Relaxed crystal structures

SnBi4Po7 (P-3m1), relaxed in optB86b-vdW:
{"group": "P-3m1", "cell": {"a": 4.527, "c": 24.516}, "sites": [["Sn", "1a", 0, 0, 0], ["Bi", "2d", "1/3", "2/3", 0.1628], ["Bi", "2d", "1/3", "2/3", 0.4155], ["Po", "1b", 0, 0, 0.5], ["Po", "2c", 0, 0, 0.2359], ["Po", "2d", "1/3", "2/3", 0.658], ["Po", "2d", "1/3", "2/3", 0.9222]]}

Bi2SnTe4 (R-3m), relaxed in optB86b-vdW:
{"group": "R-3m", "cell": {"a": 4.438, "c": 41.595}, "sites": [["Sn", "3a", 0, 0, 0], ["Bi", "6c", 0, 0, 0.4271], ["Te", "6c", 0, 0, 0.1351], ["Te", "6c", 0, 0, 0.2887]]}

PbTe (Fm-3m), relaxed in optB86b-vdW:
{"group": "Fm-3m", "cell": {"a": 6.505}, "sites": [["Pb", "4a", 0, 0, 0], ["Te", "4b", 0.5, 0.5, 0.5]]}
